Relaxed structures from a DFT study of ZrB2 (P6/mmm); AlB2-type structure, in shear on (0001) along [1-100]

They can include metastable forms, forms that only their symmetry keeps from distorting, and reference structures, such as a clean host or a free molecule. Many lattices were held, and may come from another functional.

The crystal (ZrB2), relaxed in r2SCAN with its shear strain held at 1.4% and its other strains free:
{"group": "C2/m", "cell": {"a": 5.486, "b": 3.168, "c": 3.553, "beta": 90.8}, "sites": [["B", "4i", 0.1667, 0.5, 0.5], ["Zr", "2a", 0, 0, 0]]}

The crystal (ZrB2), relaxed in r2SCAN with its shear strain held at 3.5% and its other strains free:
{"group": "C2/m", "cell": {"a": 5.487, "b": 3.166, "c": 3.56, "beta": 92.0}, "sites": [["B", "4i", 0.1666, 0.5, 0.5], ["Zr", "2a", 0, 0, 0]]}

The crystal (ZrB2), relaxed in r2SCAN with its shear strain held at 7% and its other strains free:
{"group": "C2/m", "cell": {"a": 5.487, "b": 3.165, "c": 3.583, "beta": 93.98}, "sites": [["B", "4i", 0.1665, 0.5, 0.4999], ["Zr", "2a", 0, 0, 0]]}

The crystal (ZrB2), relaxed in r2SCAN with its shear strain held at 10.5% and its other strains free:
{"group": "C2/m", "cell": {"a": 5.487, "b": 3.161, "c": 3.622, "beta": 95.91}, "sites": [["B", "4i", 0.1664, 0.5, 0.4997], ["Zr", "2a", 0, 0, 0]]}

The crystal (ZrB2), relaxed in r2SCAN with its shear strain held at 14% and its other strains free:
{"group": "C2/m", "cell": {"a": 5.487, "b": 3.156, "c": 3.676, "beta": 97.77}, "sites": [["B", "4i", 0.1662, 0.5, 0.4993], ["Zr", "2a", 0, 0, 0]]}

The crystal (ZrB2), relaxed in r2SCAN with its shear strain held at 17.5% and its other strains free:
{"group": "C2/m", "cell": {"a": 5.485, "b": 3.149, "c": 3.743, "beta": 99.56}, "sites": [["B", "4i", 0.166, 0.5, 0.4986], ["Zr", "2a", 0, 0, 0]]}

The crystal (ZrB2), relaxed in r2SCAN with its shear strain held at 21% and its other strains free:
{"group": "C2/m", "cell": {"a": 5.482, "b": 3.141, "c": 3.822, "beta": 101.25}, "sites": [["B", "4i", 0.1658, 0.5, 0.4976], ["Zr", "2a", 0, 0, 0]]}

The crystal (ZrB2), relaxed in r2SCAN with its shear strain held at 24.5% and its other strains free:
{"group": "C2/m", "cell": {"a": 5.475, "b": 3.132, "c": 3.912, "beta": 102.85}, "sites": [["B", "4i", 0.1659, 0.5, 0.4963], ["Zr", "2a", 0, 0, 0]]}

The crystal (ZrB2), relaxed in r2SCAN with its shear strain held at 31.5% and its other strains free:
{"group": "C2/m", "cell": {"a": 5.444, "b": 3.12, "c": 4.114, "beta": 105.78}, "sites": [["B", "4i", 0.1668, 0.5, 0.4911], ["Zr", "2a", 0, 0, 0]]}

The crystal (ZrB2), relaxed in r2SCAN with its shear strain held at 28% and its other strains free:
{"group": "C2/m", "cell": {"a": 5.461, "b": 3.126, "c": 4.009, "beta": 104.36}, "sites": [["B", "4i", 0.1663, 0.5, 0.4938], ["Zr", "2a", 0, 0, 0]]}

The crystal (ZrB2), relaxed in PBEsol with its shear strain held at 1.4% and its other strains free:
{"group": "C2/m", "cell": {"a": 5.465, "b": 3.155, "c": 3.509, "beta": 90.8}, "sites": [["B", "4i", 0.1667, 0.5, 0.5], ["Zr", "2a", 0, 0, 0]]}

The crystal (ZrB2), relaxed in PBEsol with its shear strain held at 3.5% and its other strains free:
{"group": "C2/m", "cell": {"a": 5.465, "b": 3.155, "c": 3.515, "beta": 92.0}, "sites": [["B", "4i", 0.1666, 0.5, 0.5], ["Zr", "2a", 0, 0, 0]]}

The crystal (ZrB2), relaxed in PBEsol with its shear strain held at 7% and its other strains free:
{"group": "C2/m", "cell": {"a": 5.465, "b": 3.152, "c": 3.54, "beta": 93.98}, "sites": [["B", "4i", 0.1665, 0.5, 0.4999], ["Zr", "2a", 0, 0, 0]]}

The crystal (ZrB2), relaxed in PBEsol with its shear strain held at 10.5% and its other strains free:
{"group": "C2/m", "cell": {"a": 5.465, "b": 3.148, "c": 3.578, "beta": 95.91}, "sites": [["B", "4i", 0.1663, 0.5, 0.4997], ["Zr", "2a", 0, 0, 0]]}

The crystal (ZrB2), relaxed in PBEsol with its shear strain held at 14% and its other strains free:
{"group": "C2/m", "cell": {"a": 5.463, "b": 3.142, "c": 3.632, "beta": 97.77}, "sites": [["B", "4i", 0.1659, 0.5, 0.4994], ["Zr", "2a", 0, 0, 0]]}

The crystal (ZrB2), relaxed in PBEsol with its shear strain held at 17.5% and its other strains free:
{"group": "C2/m", "cell": {"a": 5.46, "b": 3.135, "c": 3.698, "beta": 99.55}, "sites": [["B", "4i", 0.1656, 0.5, 0.4987], ["Zr", "2a", 0, 0, 0]]}

The crystal (ZrB2), relaxed in PBEsol with its shear strain held at 21% and its other strains free:
{"group": "C2/m", "cell": {"a": 5.455, "b": 3.126, "c": 3.778, "beta": 101.24}, "sites": [["B", "4i", 0.1654, 0.5, 0.4978], ["Zr", "2a", 0, 0, 0]]}

The crystal (ZrB2), relaxed in PBEsol with its shear strain held at 24.5% and its other strains free:
{"group": "C2/m", "cell": {"a": 5.446, "b": 3.116, "c": 3.869, "beta": 102.83}, "sites": [["B", "4i", 0.1654, 0.5, 0.4965], ["Zr", "2a", 0, 0, 0]]}

The crystal (ZrB2), relaxed in PBEsol with its shear strain held at 31.5% and its other strains free:
{"group": "C2/m", "cell": {"a": 5.408, "b": 3.103, "c": 4.072, "beta": 105.74}, "sites": [["B", "4i", 0.1662, 0.5, 0.4912], ["Zr", "2a", 0, 0, 0]]}

The crystal (ZrB2), relaxed in PBEsol with its shear strain held at 28% and its other strains free:
{"group": "C2/m", "cell": {"a": 5.428, "b": 3.109, "c": 3.967, "beta": 104.33}, "sites": [["B", "4i", 0.1657, 0.5, 0.4941], ["Zr", "2a", 0, 0, 0]]}

The crystal (ZrB2), relaxed in RPBE with its shear strain held at 1.4% and its other strains free:
{"group": "C2/m", "cell": {"a": 5.52, "b": 3.187, "c": 3.562, "beta": 90.8}, "sites": [["B", "4i", 0.1667, 0.5, 0.5], ["Zr", "2a", 0, 0, 0]]}

The crystal (ZrB2), relaxed in RPBE with its shear strain held at 3.5% and its other strains free:
{"group": "C2/m", "cell": {"a": 5.52, "b": 3.186, "c": 3.568, "beta": 92.0}, "sites": [["B", "4i", 0.1666, 0.5, 0.5], ["Zr", "2a", 0, 0, 0]]}

The crystal (ZrB2), relaxed in RPBE with its shear strain held at 7% and its other strains free:
{"group": "C2/m", "cell": {"a": 5.521, "b": 3.184, "c": 3.593, "beta": 93.98}, "sites": [["B", "4i", 0.1665, 0.5, 0.4999], ["Zr", "2a", 0, 0, 0]]}

The crystal (ZrB2), relaxed in RPBE with its shear strain held at 10.5% and its other strains free:
{"group": "C2/m", "cell": {"a": 5.521, "b": 3.18, "c": 3.632, "beta": 95.91}, "sites": [["B", "4i", 0.1663, 0.5, 0.4997], ["Zr", "2a", 0, 0, 0]]}

The crystal (ZrB2), relaxed in RPBE with its shear strain held at 14% and its other strains free:
{"group": "C2/m", "cell": {"a": 5.521, "b": 3.175, "c": 3.686, "beta": 97.77}, "sites": [["B", "4i", 0.166, 0.5, 0.4993], ["Zr", "2a", 0, 0, 0]]}

The crystal (ZrB2), relaxed in RPBE with its shear strain held at 17.5% and its other strains free:
{"group": "C2/m", "cell": {"a": 5.52, "b": 3.168, "c": 3.754, "beta": 99.55}, "sites": [["B", "4i", 0.1658, 0.5, 0.4986], ["Zr", "2a", 0, 0, 0]]}

The crystal (ZrB2), relaxed in RPBE with its shear strain held at 21% and its other strains free:
{"group": "C2/m", "cell": {"a": 5.517, "b": 3.159, "c": 3.835, "beta": 101.24}, "sites": [["B", "4i", 0.1656, 0.5, 0.4977], ["Zr", "2a", 0, 0, 0]]}

The crystal (ZrB2), relaxed in RPBE with its shear strain held at 24.5% and its other strains free:
{"group": "C2/m", "cell": {"a": 5.51, "b": 3.15, "c": 3.926, "beta": 102.84}, "sites": [["B", "4i", 0.1657, 0.5, 0.4963], ["Zr", "2a", 0, 0, 0]]}

The crystal (ZrB2), relaxed in RPBE with its shear strain held at 31.5% and its other strains free:
{"group": "C2/m", "cell": {"a": 5.481, "b": 3.138, "c": 4.129, "beta": 105.76}, "sites": [["B", "4i", 0.1666, 0.5, 0.4911], ["Zr", "2a", 0, 0, 0]]}

The crystal (ZrB2), relaxed in RPBE with its shear strain held at 28% and its other strains free:
{"group": "C2/m", "cell": {"a": 5.497, "b": 3.143, "c": 4.025, "beta": 104.34}, "sites": [["B", "4i", 0.1661, 0.5, 0.4939], ["Zr", "2a", 0, 0, 0]]}
